Relaxed structures: P42/mnm RuO2(100) on F-43m BeTe(110)

3 cells of RuO2(100) on 2 of BeTe(110), with [01-1] along [001]; the film is strained by +4.8% and +3.1% in the plane and −5.3% along its normal. The learned potential PET-MAD placed the film on the substrate, for up to three pairs of terminations. DFT then relaxed up to 6 Å on each side of the interface, with the rest of the substrate held and the rest of the film rigid, and the same atoms of each slab alone.

The interface (20 Be, 36 O, 18 Ru and 20 Te atoms), relaxed in r2SCAN+rVV10:
94
Lattice="0 5.6448 0 -7.983 0 0 0 0 46.08" pbc="T T F"
Te -7.978 1.301 7.104
Te -3.986 1.301 7.104
Be -5.982 2.413 7.745
Be -1.99 2.413 7.745
Be -7.981 0.013 9.185
Be -3.989 0.013 9.185
Te -5.985 4.237 9.268
Te -1.993 4.237 9.268
Te -7.981 1.399 11.232
Te -3.989 1.399 11.232
Be -5.985 2.812 11.258
Be -1.994 2.812 11.258
Be -3.991 0 13.228
Be 0 0 13.228
Te -5.987 4.234 13.228
Te -1.996 4.234 13.228
Te -3.991 1.411 15.224
Te 0 1.411 15.224
Be -5.987 2.822 15.224
Be -1.996 2.822 15.224
Be -3.991 0 17.22
Be 0 0 17.22
Te -5.987 4.234 17.22
Te -1.996 4.234 17.22
Te -3.991 1.411 19.216
Te 0 1.411 19.216
Be -5.987 2.822 19.216
Be -1.996 2.822 19.216
Be -3.999 0.042 21.23
Te -2.012 4.247 21.196
Te -5.966 4.257 21.179
Be -7.969 5.626 21.212
Be -2.009 2.739 23.117
Te -7.961 1.447 23.165
Be -6.041 2.881 23.151
Te -4.034 1.387 23.275
Te -1.774 4.398 24.847
Te -6.204 4.187 25.186
Be -4.036 5.257 25.169
Be -7.102 0.738 25.382
O -3.951 0.021 26.604
O -6.755 1.519 26.579
O -1.512 3.44 26.585
Ru -7.558 3.237 27.444
Ru -4.945 1.37 27.619
Ru -2.271 5.175 27.605
O -5.77 3.012 28.334
O -0.414 4.903 28.273
O -3.097 1.176 28.403
O -0.449 2.101 28.729
O -5.772 0.172 28.756
O -3.113 3.971 28.765
Ru -7.587 0.465 29.572
Ru -2.226 2.363 29.607
Ru -4.913 4.227 29.615
O -1.393 0.727 30.453
O -4.066 2.61 30.468
O -6.738 4.481 30.453
O -6.731 1.66 30.853
O -1.397 3.558 30.868
O -4.071 5.43 30.87
Ru -4.92 1.406 31.718
Ru -7.576 3.289 31.72
Ru -2.253 5.175 31.725
O -3.096 1.159 32.558
O -5.758 3.041 32.558
O -0.435 4.923 32.558
O -5.76 0.219 32.981
O -0.438 2.1 32.981
O -3.099 3.982 32.981
Ru -7.575 0.461 33.829
Ru -2.253 2.342 33.829
Ru -4.914 4.224 33.829
O -1.41 0.715 34.675
O -4.071 2.597 34.675
O -6.732 4.478 34.675
O -6.732 1.659 35.104
O -1.41 3.54 35.104
O -4.071 5.422 35.104
Ru -4.916 1.404 35.947
Ru -7.577 3.285 35.947
Ru -2.255 5.167 35.947
O -3.11 1.137 36.81
O -5.771 3.018 36.81
O -0.449 4.9 36.81
O -5.736 0.239 37.243
O -0.414 2.121 37.243
O -3.075 4.003 37.243
Ru -7.627 0.39 38.076
Ru -2.305 2.272 38.076
Ru -4.966 4.153 38.076
O -1.29 0.888 38.968
O -3.951 2.769 38.968
O -6.612 4.651 38.968

The strained slab of P42/mnm RuO2(100) alone (36 O and 18 Ru atoms), relaxed in r2SCAN+rVV10:
54
Lattice="0 5.6448 0 -7.983 0 0 0 0 25.6" pbc="T T F"
O -6.611 1.843 6.618
O -1.289 3.724 6.618
O -3.949 5.607 6.619
Ru -4.963 1.353 7.503
Ru -7.624 3.234 7.503
Ru -2.302 5.116 7.503
O -3.068 1.211 8.332
O -5.73 3.093 8.332
O -0.407 4.974 8.332
O -5.766 0.217 8.778
O -0.444 2.099 8.778
O -3.105 3.98 8.778
Ru -7.574 0.484 9.626
Ru -2.252 2.365 9.625
Ru -4.913 4.247 9.625
O -1.408 0.733 10.479
O -4.069 2.615 10.479
O -6.73 4.496 10.479
O -6.733 1.672 10.894
O -1.411 3.554 10.894
O -4.072 5.435 10.894
Ru -4.918 1.416 11.749
Ru -7.579 3.297 11.749
Ru -2.257 5.179 11.749
O -3.098 1.169 12.586
O -5.759 3.051 12.586
O -0.437 4.932 12.586
O -5.761 0.229 13.009
O -0.439 2.11 13.009
O -3.1 3.992 13.009
Ru -7.576 0.471 13.858
Ru -2.254 2.352 13.858
Ru -4.915 4.234 13.858
O -1.411 0.725 14.703
O -4.072 2.607 14.703
O -6.733 4.488 14.703
O -6.733 1.669 15.132
O -1.411 3.55 15.132
O -4.072 5.432 15.132
Ru -4.917 1.414 15.975
Ru -7.578 3.295 15.975
Ru -2.256 5.177 15.975
O -3.111 1.147 16.838
O -5.772 3.028 16.838
O -0.45 4.91 16.838
O -5.737 0.249 17.271
O -0.415 2.131 17.271
O -3.076 4.013 17.271
Ru -7.628 0.4 18.105
Ru -2.306 2.281 18.105
Ru -4.968 4.163 18.105
O -1.291 0.898 18.996
O -3.952 2.779 18.996
O -6.613 4.661 18.996
